Relaxed structures: amorphous Al0.6B0.4O0.6N0.6 on GaN

The learned potential PET-MAD made the insulator by melting and quenching. DFT then relaxed each cell, the stacks only partly.

A periodic stack with two interfaces, and hydrogen caps where the channel is cut (Al39B26Ga120H18N163O42), relaxed in r2SCAN:
408
Lattice="9.5674 5.5237 0 -9.5674 5.5237 0 0 0 46.973" pbc="T T T"
Ga -1.553 2.823 -0.003
Ga -0.021 5.436 0.038
Ga -6.507 5.618 0.032
Ga 1.614 8.238 0.04
Ga -3.25 5.53 0.097
Ga 6.45 5.566 0.055
Ga -1.596 8.236 0.084
N 0.053 1.851 0.493
N -3.167 1.914 0.628
N -4.873 4.621 0.624
N 1.637 4.616 0.643
N 3.221 7.332 0.644
N 1.531 10.109 0.632
N 3.254 1.885 0.679
N -1.652 4.61 0.692
N 4.847 4.634 0.668
N 0.017 7.314 0.661
N -3.197 7.352 0.69
N -1.586 10.089 0.67
Ga 0.016 1.838 2.529
Ga -3.188 1.855 2.59
Ga 3.203 1.852 2.595
Ga -4.802 4.605 2.591
Ga -1.603 4.605 2.624
Ga 1.607 4.602 2.584
Ga 4.79 4.602 2.591
Ga -3.199 7.37 2.611
Ga 0.004 7.357 2.602
Ga 3.194 7.354 2.593
Ga -1.589 10.123 2.603
Ga 1.579 10.125 2.58
N 0 0 3.237
N -4.784 2.762 3.237
N -1.595 2.762 3.237
N 1.595 2.762 3.237
N 4.784 2.762 3.237
N -6.378 5.524 3.237
N -3.189 5.524 3.237
N 0 5.524 3.237
N 3.189 5.524 3.237
N 6.378 5.524 3.237
N -1.595 8.286 3.237
N 1.595 8.286 3.237
Ga 0 0 5.194
Ga -4.784 2.762 5.194
Ga -1.595 2.762 5.194
Ga 1.595 2.762 5.194
Ga 4.784 2.762 5.194
Ga -6.378 5.524 5.194
Ga -3.189 5.524 5.194
Ga 0 5.524 5.194
Ga 3.189 5.524 5.194
Ga 6.378 5.524 5.194
Ga -1.595 8.286 5.194
Ga 1.595 8.286 5.194
N -3.189 1.841 5.835
N 0 1.841 5.835
N 3.189 1.841 5.835
N -7.973 4.603 5.835
N -4.784 4.603 5.835
N -1.595 4.603 5.835
N 1.595 4.603 5.835
N 4.784 4.603 5.835
N 7.973 4.603 5.835
N -3.189 7.365 5.835
N 0 7.365 5.835
N 3.189 7.365 5.835
Ga -3.189 1.841 7.792
Ga 0 1.841 7.792
Ga 3.189 1.841 7.792
Ga -7.973 4.603 7.792
Ga -4.784 4.603 7.792
Ga -1.595 4.603 7.792
Ga 1.595 4.603 7.792
Ga 4.784 4.603 7.792
Ga 7.973 4.603 7.792
Ga -3.189 7.365 7.792
Ga 0 7.365 7.792
Ga 3.189 7.365 7.792
N 0 0 8.432
N -4.784 2.762 8.432
N -1.595 2.762 8.432
N 1.595 2.762 8.432
N 4.784 2.762 8.432
N -6.378 5.524 8.432
N -3.189 5.524 8.432
N 0 5.524 8.432
N 3.189 5.524 8.432
N 6.378 5.524 8.432
N -1.595 8.286 8.432
N 1.595 8.286 8.432
Ga 0 0 10.389
Ga -4.784 2.762 10.389
Ga -1.595 2.762 10.389
Ga 1.595 2.762 10.389
Ga 4.784 2.762 10.389
Ga -6.378 5.524 10.389
Ga -3.189 5.524 10.389
Ga 0 5.524 10.389
Ga 3.189 5.524 10.389
Ga 6.378 5.524 10.389
Ga -1.595 8.286 10.389
Ga 1.595 8.286 10.389
N -3.189 1.841 11.029
N 0 1.841 11.029
N 3.189 1.841 11.029
N -7.973 4.603 11.029
N -4.784 4.603 11.029
N -1.595 4.603 11.029
N 1.595 4.603 11.029
N 4.784 4.603 11.029
N 7.973 4.603 11.029
N -3.189 7.365 11.029
N 0 7.365 11.029
N 3.189 7.365 11.029
H -3.189 1.841 12.049
H 0 1.841 12.049
H 3.189 1.841 12.049
H -7.973 4.603 12.049
H -1.595 4.603 12.049
H 4.784 4.603 12.049
H -3.189 7.365 12.049
H 0 7.365 12.049
H 3.189 7.365 12.049
H -3.189 1.841 16.009
H 0 1.841 16.009
H 3.189 1.841 16.009
H -7.973 4.603 16.009
H -1.595 4.603 16.009
H 4.784 4.603 16.009
H -3.189 7.365 16.009
H 0 7.365 16.009
H 3.189 7.365 16.009
N -3.189 1.841 17.029
N 0 1.841 17.029
N 3.189 1.841 17.029
N -7.973 4.603 17.029
N -4.784 4.603 17.029
N -1.595 4.603 17.029
N 1.595 4.603 17.029
N 4.784 4.603 17.029
N 7.973 4.603 17.029
N -3.189 7.365 17.029
N 0 7.365 17.029
N 3.189 7.365 17.029
Ga 0 0 17.669
Ga -4.784 2.762 17.669
Ga -1.595 2.762 17.669
Ga 1.595 2.762 17.669
Ga 4.784 2.762 17.669
Ga -6.378 5.524 17.669
Ga -3.189 5.524 17.669
Ga 0 5.524 17.669
Ga 3.189 5.524 17.669
Ga 6.378 5.524 17.669
Ga -1.595 8.286 17.669
Ga 1.595 8.286 17.669
N 0 0 19.626
N -4.784 2.762 19.626
N -1.595 2.762 19.626
N 1.595 2.762 19.626
N 4.784 2.762 19.626
N -6.378 5.524 19.626
N -3.189 5.524 19.626
N 0 5.524 19.626
N 3.189 5.524 19.626
N 6.378 5.524 19.626
N -1.595 8.286 19.626
N 1.595 8.286 19.626
Ga -3.189 1.841 20.266
Ga 0 1.841 20.266
Ga 3.189 1.841 20.266
Ga -7.973 4.603 20.266
Ga -4.784 4.603 20.266
Ga -1.595 4.603 20.266
Ga 1.595 4.603 20.266
Ga 4.784 4.603 20.266
Ga 7.973 4.603 20.266
Ga -3.189 7.365 20.266
Ga 0 7.365 20.266
Ga 3.189 7.365 20.266
N -3.189 1.841 22.223
N 0 1.841 22.223
N 3.189 1.841 22.223
N -7.973 4.603 22.223
N -4.784 4.603 22.223
N -1.595 4.603 22.223
N 1.595 4.603 22.223
N 4.784 4.603 22.223
N 7.973 4.603 22.223
N -3.189 7.365 22.223
N 0 7.365 22.223
N 3.189 7.365 22.223
Ga 0 0 22.863
Ga -4.784 2.762 22.863
Ga -1.595 2.762 22.863
Ga 1.595 2.762 22.863
Ga 4.784 2.762 22.863
Ga -6.378 5.524 22.863
Ga -3.189 5.524 22.863
Ga 0 5.524 22.863
Ga 3.189 5.524 22.863
Ga 6.378 5.524 22.863
Ga -1.595 8.286 22.863
Ga 1.595 8.286 22.863
N 0 0 24.82
N -4.784 2.762 24.82
N -1.595 2.762 24.82
N 1.595 2.762 24.82
N 4.784 2.762 24.82
N -6.378 5.524 24.82
N -3.189 5.524 24.82
N 0 5.524 24.82
N 3.189 5.524 24.82
N 6.378 5.524 24.82
N -1.595 8.286 24.82
N 1.595 8.286 24.82
Ga -4.777 4.611 25.432
Ga 0.001 1.85 25.466
Ga 3.181 1.839 25.467
Ga -7.974 4.605 25.451
Ga -1.598 4.602 25.462
Ga 1.584 4.58 25.454
Ga 4.809 4.594 25.466
Ga 7.973 4.607 25.473
Ga -3.215 7.371 25.45
Ga 0.008 7.368 25.483
Ga 3.194 7.382 25.474
Ga 6.379 7.363 25.481
N -4.755 4.626 27.335
N -0.018 1.88 27.382
N -7.957 4.595 27.386
N -1.592 4.623 27.398
N 1.608 4.551 27.416
N -6.433 7.33 27.397
N -3.321 7.417 27.362
N 6.362 7.364 27.442
N -1.595 10.125 27.394
N 4.816 4.623 27.458
N 0.044 7.369 27.475
N 3.223 7.382 27.55
Ga 3.188 5.479 27.856
Ga 0.006 0.04 28.031
Ga -1.608 2.765 28.036
Ga -6.355 5.515 27.979
Ga 0.014 5.5 28.045
Ga -3.194 5.594 28.003
Ga -1.679 8.256 27.989
Ga 4.628 2.797 28.142
Ga -4.702 2.866 28.099
Ga 1.619 8.348 28.097
Ga 1.584 2.693 28.204
Ga 6.427 5.527 28.159
O 3.488 3.304 29.639
O -6.201 5.233 29.805
N -1.887 8.157 29.814
O -1.73 2.772 29.921
N 0.234 5.137 29.896
N -3.136 5.789 29.871
N 0.022 10.986 29.86
N 1.271 2.299 30.145
N -4.604 3.426 30.058
B -6.063 3.922 30.111
N 6.684 5.639 30.056
O 2.325 8.669 30.231
B -2.405 6.974 30.437
Al -1.389 9.932 30.43
B 2.711 2.658 30.631
B -3.875 4.761 30.562
B 0.815 0.822 30.67
Al -0.244 3.481 30.657
Al -3.263 1.949 30.83
B 0.542 6.068 30.782
B 5.827 5.137 31.161
O 5.065 6.218 31.645
O 0.865 6.959 31.607
Al 1.13 8.729 31.729
N 6.011 3.937 31.849
N 3.153 2.335 31.931
O -3.905 4.818 31.937
O -2.138 6.883 31.858
O -0.593 9.294 31.926
N -8.322 6.065 31.982
O -0.877 4.147 32.166
O -2.922 2.461 32.474
Al -2.231 5.291 32.629
B -7.195 6.801 32.606
Al -2.136 8.586 32.613
Al 4.557 3.245 32.821
O 1.844 9.017 33.306
Al -4.172 3.724 33.45
Al -1.523 3.006 33.485
Al 5.124 6.177 33.516
O 3.951 4.745 33.653
Al -8.477 5.194 33.699
N -7.014 6.297 33.921
O -4.117 7.73 33.902
O 4.377 7.831 33.869
N -2.553 4.4 34.193
N -0.471 1.828 34.289
O 1.225 3.61 34.443
O 6.564 5.903 34.418
N -1.884 8.461 34.363
O -4.978 5.042 34.497
Al 2.74 8.043 34.64
Al 2.473 4.781 34.677
B -5.962 6.004 34.819
B -3.073 7.749 34.831
O 2.146 6.441 34.852
B 0.567 2.525 35.018
Al 8.135 6.024 35.147
N -0.054 10.082 35.119
B -0.809 8.818 35.177
Al -3.482 5.228 35.617
N -3.066 6.974 35.998
O -5.924 6.503 36.078
O 3.243 3.907 36.174
O -0.402 8.025 36.309
N 2.677 9.029 36.252
N 0.869 2.161 36.414
Al 0.875 9.394 36.675
Al 2.664 2.217 36.796
O -4.305 3.961 36.818
O -1.257 0.882 36.864
B 4.231 4.393 36.904
O -2.176 4.884 37.005
Al -1.605 6.692 36.993
B -5.811 3.973 37.093
B -0.151 1.585 37.258
B -3.015 3.938 37.593
N 5.17 4.849 37.627
O -6.078 4.501 38.299
O 0.185 9.692 38.439
O 2.977 2.307 38.5
N -2.611 3.136 38.635
N -0.018 1.651 38.745
N -0.872 6.78 38.702
Al 5.398 4.911 39.361
Al 8.835 5.545 39.364
Al 0.104 8.177 39.383
Al 1.652 1.952 39.507
Al 6.348 7.274 39.568
Al -0.892 3.121 39.654
B -0.974 5.838 39.654
Al -5.858 5.195 39.818
N 7.032 5.534 39.9
O 4.658 6.621 39.89
B -4.634 7.706 40.212
O 1.644 7.687 40.196
O 4.984 3.453 40.3
O -7.36 6.013 40.384
N -4.513 6.394 40.373
N -0.936 4.898 40.572
Al 3.401 7.592 40.642
O 0.916 3.03 40.68
O -1.964 2.344 40.89
O -0.613 8.579 40.944
N -5.671 3.763 40.994
O -0.344 0.202 41.236
Al 7.474 5.891 41.769
Al -3.804 5.678 41.927
Al -8.289 5.802 41.882
Al 1.082 8.114 41.885
B -2.737 2.833 42.004
B -1.31 4.489 41.97
B -6.21 4.297 42.168
N -2.74 4.259 42.226
Al 1.143 3.2 42.416
N 2.764 6.917 42.446
Al -1.623 8.367 42.395
B 2.667 5.586 42.588
N 1.928 9.679 42.611
O -2.907 7.103 42.745
N 6.414 7.203 42.705
N 2.592 4.298 42.931
O -5.305 5.169 42.892
N -0.402 4.061 42.969
O -0.142 7.517 43.013
N 1.621 1.549 43.12
N 7.321 4.47 43.166
B 2.262 1.583 44.369
Al -3.123 2.127 44.441
B -0.739 4.188 44.395
B 2.806 4.151 44.411
Al 5.583 4.639 44.375
B 7.934 5.111 44.425
Al 3.224 7.246 44.417
Al 1.391 9.912 44.446
Al -3.133 7.253 44.546
Al -5.155 4.803 44.626
Al 0.053 7.013 44.666
N -0.304 10.542 44.936
N -4.877 2.89 44.964
O -1.66 3.176 45.035
N 3.528 5.385 44.974
N 2.377 2.919 45.073
N -0.133 5.244 45.133
N -6.836 5.695 45.072
N 6.773 5.866 45.146
N 1.621 8.063 45.081
N -4.217 8.553 45.085
O -3.698 5.674 45.182
O -1.529 7.652 45.247
Ga -0.066 11.003 46.821
Ga 1.732 2.822 46.879
Ga 4.833 2.815 46.879
Ga 3.265 5.486 46.939
Ga -4.811 2.783 46.961

A periodic stack with two interfaces, and hydrogen caps where the channel is cut (Al39B26Ga120H18N163O42), relaxed in r2SCAN:
408
Lattice="9.5674 5.5237 0 -9.5674 5.5237 0 0 0 47.2264" pbc="T T T"
Ga 1.546 2.706 0.043
Ga 0.025 5.493 -0.004
Ga -0.004 10.909 0.024
Ga -1.556 2.641 0.097
Ga 6.416 5.426 0.097
Ga -4.837 8.189 0.143
Ga 1.566 8.232 0.229
N -4.867 4.495 0.543
N 3.227 7.324 0.5
N -1.583 4.523 0.579
N 4.789 4.547 0.647
N -6.429 7.245 0.613
N 0.015 1.719 0.702
N 1.618 4.562 0.695
N -3.231 7.268 0.662
N -0.036 7.329 0.661
N 6.404 7.262 0.711
N -1.609 10.002 0.673
N 1.632 10.062 0.671
Ga -4.809 4.591 2.509
Ga 0.003 1.827 2.619
Ga -7.955 4.615 2.607
Ga -1.598 4.597 2.564
Ga 1.597 4.598 2.607
Ga 4.787 4.599 2.612
Ga -6.393 7.336 2.573
Ga -3.188 7.35 2.591
Ga -0.02 7.361 2.617
Ga 3.216 7.361 2.563
Ga 6.377 7.357 2.621
Ga -1.594 10.109 2.599
N 0 0 3.237
N -4.784 2.762 3.237
N -1.595 2.762 3.237
N 1.595 2.762 3.237
N 4.784 2.762 3.237
N -6.378 5.524 3.237
N -3.189 5.524 3.237
N 0 5.524 3.237
N 3.189 5.524 3.237
N 6.378 5.524 3.237
N -1.595 8.286 3.237
N 1.595 8.286 3.237
Ga 0 0 5.194
Ga -4.784 2.762 5.194
Ga -1.595 2.762 5.194
Ga 1.595 2.762 5.194
Ga 4.784 2.762 5.194
Ga -6.378 5.524 5.194
Ga -3.189 5.524 5.194
Ga 0 5.524 5.194
Ga 3.189 5.524 5.194
Ga 6.378 5.524 5.194
Ga -1.595 8.286 5.194
Ga 1.595 8.286 5.194
N -3.189 1.841 5.835
N 0 1.841 5.835
N 3.189 1.841 5.835
N -7.973 4.603 5.835
N -4.784 4.603 5.835
N -1.595 4.603 5.835
N 1.595 4.603 5.835
N 4.784 4.603 5.835
N 7.973 4.603 5.835
N -3.189 7.365 5.835
N 0 7.365 5.835
N 3.189 7.365 5.835
Ga -3.189 1.841 7.792
Ga 0 1.841 7.792
Ga 3.189 1.841 7.792
Ga -7.973 4.603 7.792
Ga -4.784 4.603 7.792
Ga -1.595 4.603 7.792
Ga 1.595 4.603 7.792
Ga 4.784 4.603 7.792
Ga 7.973 4.603 7.792
Ga -3.189 7.365 7.792
Ga 0 7.365 7.792
Ga 3.189 7.365 7.792
N 0 0 8.432
N -4.784 2.762 8.432
N -1.595 2.762 8.432
N 1.595 2.762 8.432
N 4.784 2.762 8.432
N -6.378 5.524 8.432
N -3.189 5.524 8.432
N 0 5.524 8.432
N 3.189 5.524 8.432
N 6.378 5.524 8.432
N -1.595 8.286 8.432
N 1.595 8.286 8.432
Ga 0 0 10.389
Ga -4.784 2.762 10.389
Ga -1.595 2.762 10.389
Ga 1.595 2.762 10.389
Ga 4.784 2.762 10.389
Ga -6.378 5.524 10.389
Ga -3.189 5.524 10.389
Ga 0 5.524 10.389
Ga 3.189 5.524 10.389
Ga 6.378 5.524 10.389
Ga -1.595 8.286 10.389
Ga 1.595 8.286 10.389
N -3.189 1.841 11.029
N 0 1.841 11.029
N 3.189 1.841 11.029
N -7.973 4.603 11.029
N -4.784 4.603 11.029
N -1.595 4.603 11.029
N 1.595 4.603 11.029
N 4.784 4.603 11.029
N 7.973 4.603 11.029
N -3.189 7.365 11.029
N 0 7.365 11.029
N 3.189 7.365 11.029
H -3.189 1.841 12.049
H 0 1.841 12.049
H 3.189 1.841 12.049
H -7.973 4.603 12.049
H -1.595 4.603 12.049
H 4.784 4.603 12.049
H -3.189 7.365 12.049
H 0 7.365 12.049
H 3.189 7.365 12.049
H -3.189 1.841 16.009
H 0 1.841 16.009
H 3.189 1.841 16.009
H -7.973 4.603 16.009
H -1.595 4.603 16.009
H 4.784 4.603 16.009
H -3.189 7.365 16.009
H 0 7.365 16.009
H 3.189 7.365 16.009
N -3.189 1.841 17.029
N 0 1.841 17.029
N 3.189 1.841 17.029
N -7.973 4.603 17.029
N -4.784 4.603 17.029
N -1.595 4.603 17.029
N 1.595 4.603 17.029
N 4.784 4.603 17.029
N 7.973 4.603 17.029
N -3.189 7.365 17.029
N 0 7.365 17.029
N 3.189 7.365 17.029
Ga 0 0 17.669
Ga -4.784 2.762 17.669
Ga -1.595 2.762 17.669
Ga 1.595 2.762 17.669
Ga 4.784 2.762 17.669
Ga -6.378 5.524 17.669
Ga -3.189 5.524 17.669
Ga 0 5.524 17.669
Ga 3.189 5.524 17.669
Ga 6.378 5.524 17.669
Ga -1.595 8.286 17.669
Ga 1.595 8.286 17.669
N 0 0 19.626
N -4.784 2.762 19.626
N -1.595 2.762 19.626
N 1.595 2.762 19.626
N 4.784 2.762 19.626
N -6.378 5.524 19.626
N -3.189 5.524 19.626
N 0 5.524 19.626
N 3.189 5.524 19.626
N 6.378 5.524 19.626
N -1.595 8.286 19.626
N 1.595 8.286 19.626
Ga -3.189 1.841 20.266
Ga 0 1.841 20.266
Ga 3.189 1.841 20.266
Ga -7.973 4.603 20.266
Ga -4.784 4.603 20.266
Ga -1.595 4.603 20.266
Ga 1.595 4.603 20.266
Ga 4.784 4.603 20.266
Ga 7.973 4.603 20.266
Ga -3.189 7.365 20.266
Ga 0 7.365 20.266
Ga 3.189 7.365 20.266
N -3.189 1.841 22.223
N 0 1.841 22.223
N 3.189 1.841 22.223
N -7.973 4.603 22.223
N -4.784 4.603 22.223
N -1.595 4.603 22.223
N 1.595 4.603 22.223
N 4.784 4.603 22.223
N 7.973 4.603 22.223
N -3.189 7.365 22.223
N 0 7.365 22.223
N 3.189 7.365 22.223
Ga 0 0 22.863
Ga -4.784 2.762 22.863
Ga -1.595 2.762 22.863
Ga 1.595 2.762 22.863
Ga 4.784 2.762 22.863
Ga -6.378 5.524 22.863
Ga -3.189 5.524 22.863
Ga 0 5.524 22.863
Ga 3.189 5.524 22.863
Ga 6.378 5.524 22.863
Ga -1.595 8.286 22.863
Ga 1.595 8.286 22.863
N 0 0 24.82
N -4.784 2.762 24.82
N -1.595 2.762 24.82
N 1.595 2.762 24.82
N 4.784 2.762 24.82
N -6.378 5.524 24.82
N -3.189 5.524 24.82
N 0 5.524 24.82
N 3.189 5.524 24.82
N 6.378 5.524 24.82
N -1.595 8.286 24.82
N 1.595 8.286 24.82
Ga -1.594 4.618 25.431
Ga -3.18 7.392 25.446
Ga -0.001 1.855 25.499
Ga 3.187 1.863 25.451
Ga -7.981 4.619 25.462
Ga -4.776 4.61 25.461
Ga 1.596 4.602 25.466
Ga 4.784 4.619 25.499
Ga 7.987 4.615 25.496
Ga -0.008 7.379 25.451
Ga 3.189 7.36 25.475
Ga 6.368 7.364 25.463
N -3.243 1.89 27.413
N 3.187 1.948 27.387
N 1.574 4.634 27.403
N -7.965 4.716 27.408
N -4.748 4.685 27.437
N -1.604 4.713 27.355
N 8.04 4.713 27.441
N -0.01 7.445 27.383
N 3.182 7.394 27.422
N -3.157 7.515 27.366
N -0.039 1.968 27.489
N 4.791 4.686 27.474
Ga -4.824 2.832 28.047
Ga 4.804 2.837 28.019
Ga -1.699 2.88 27.983
Ga -6.346 5.635 27.959
Ga 0.009 5.603 27.954
Ga -3.169 5.698 27.995
Ga 1.588 8.368 27.987
Ga 6.42 5.58 28.108
Ga -1.566 8.411 28.136
Ga 0.041 0.153 28.175
Ga 1.599 2.84 28.15
Ga 3.142 5.533 28.158
O -2.275 3.435 29.692
O -6.447 5.794 29.816
O -0.238 5.778 29.837
O -2.908 6.124 29.801
O -4.74 8.088 29.872
N 1.569 8.429 29.883
N 2.786 5.527 30.018
N 6.838 5.631 29.954
O 4.482 8.366 29.951
N 1.737 2.827 30.121
N -1.462 8.532 30.077
N 0.326 0.384 30.179
Al -1.71 4.987 30.417
Al -7.732 4.721 30.472
Al 0.032 7.5 30.483
Al 3.001 7.339 30.556
Al -6.204 7.394 30.637
B 0.523 1.918 30.71
B 2.178 4.4 30.759
Al 8.326 4.827 30.846
Al -3.172 7.767 30.792
B 6.256 6.341 30.904
Al -3.572 3.256 30.954
O -0.318 2.428 31.598
N 5.851 7.192 31.833
O -7.038 4.485 32.009
N -2.438 4.471 32.04
O 1.998 4.409 32.056
O -3.269 8.999 32.06
O -3.747 6.519 32.212
O 0.215 7.087 32.156
O -5.909 7.434 32.334
O 2.546 7.601 32.292
N 8.195 4.901 32.706
B 6.844 4.361 32.898
B -2.758 5.683 32.873
B 1.327 6.925 32.892
B 2.539 8.999 32.882
Al -1.229 3.276 32.977
B -4.771 7.179 33.048
Al 6.004 6.876 33.636
O -0.123 4.374 33.735
Al 1.676 4.415 33.79
O 5.995 5.046 33.79
B 8.811 5.363 33.954
N 0.584 0.515 34.108
N -2.274 6.088 34.132
N -2.12 2.252 34.191
N 1.442 6.319 34.164
N 2.482 9.048 34.247
O 4.373 6.818 34.333
N -4.558 7.316 34.429
O 3.303 3.972 34.465
B 0.818 1.675 34.735
Al -0.506 5.855 34.817
Al 4.576 5.093 34.864
Al 2.81 7.421 34.943
B -3.461 6.483 34.977
Al -7.728 4.956 35.098
N 8.275 4.919 35.218
N 1.354 2.738 35.334
Al 3.356 2.301 35.355
B -2.208 2.532 35.618
O -6.508 6.031 35.65
O -2.243 3.848 36.041
O -0.386 7.523 36.159
N -3.596 5.915 36.279
O 0.161 5.157 36.362
B 7.741 5.599 36.352
Al -0.577 9.233 36.402
N -2.247 1.434 36.586
N 4.522 5.367 36.612
O 1.152 9.764 36.608
N 2.626 7.3 36.794
Al 1.076 3.76 36.901
B -2.852 4.807 36.863
Al -5.294 6.037 36.994
B 3.287 5.957 37.067
Al 0.855 6.621 37.118
N 3.637 2.28 37.396
O 7.77 4.627 37.45
N 2.438 4.942 37.739
Al 2.425 9.038 37.692
Al 4.222 4.011 37.799
O -5.645 4.482 37.831
B -2.758 1.736 37.971
O 5.578 7.781 38.113
O -2.867 4.677 38.216
N 0.732 3.089 38.58
Al -4.245 3.812 38.83
Al 2.408 2.154 38.874
O 0.864 6.776 38.881
N -1.958 1.305 39.119
Al 7.191 5.046 39.163
N 5.277 4.216 39.301
Al 1.557 4.75 39.37
O -7.525 6.031 39.374
N 1.608 9.109 39.373
Al -0.445 2.112 39.6
B 1.036 7.833 39.803
B -7.935 4.901 40.023
N 2.892 3.543 40.21
N -1.672 9.408 40.339
B 4.327 3.887 40.389
Al -3.215 8.499 40.36
O -4.641 3.837 40.49
O -3.902 6.925 40.486
O 0.902 5.144 40.967
N 0.57 7.606 41.14
N 0.288 2.047 41.285
N -8.441 5.076 41.484
Al -0.283 9.227 41.457
O 4.982 3.563 41.581
B 0.307 6.277 41.567
Al 1.758 3.161 41.723
B -4.539 4.293 41.733
B 0.49 0.852 42.02
Al -4.78 7.221 41.977
O -5.405 5.361 42.16
O -3.721 3.818 42.684
Al -7.02 5.697 42.707
N -0.586 6.031 42.721
N 2.988 2.027 42.753
O -3.344 7.279 43.138
O -1.03 9.109 43.092
O 0.877 4.086 43.231
B -0.454 4.733 43.221
Al -1.566 7.431 43.425
N 0.475 0.85 43.501
O -1.306 3.866 43.886
Al -0.116 2.469 44.311
Al -3.222 4.013 44.307
Al 2.788 1.955 44.575
B -8.575 5.549 44.682
Al -1.475 9.829 44.676
Al 1.589 4.664 44.824
Al -3.587 7.223 44.862
N -7.113 5.681 44.973
B 4.081 4.027 45.181
N -3.741 2.498 45.332
N 4.463 2.732 45.345
N 3.349 5.124 45.254
N -3.508 5.501 45.319
O 6.725 5.589 45.331
B 6.816 7.019 45.287
N -2.026 8.156 45.274
N 1.391 2.9 45.397
O -1.399 1.929 45.499
O 0.49 5.779 45.502
N 0.055 10.381 45.471
Ga -6.455 5.418 46.941
Ga -4.644 2.688 47.012
Ga -3.244 5.411 47.134
Ga -1.648 8.166 47.131
Ga 3.192 5.463 47.205
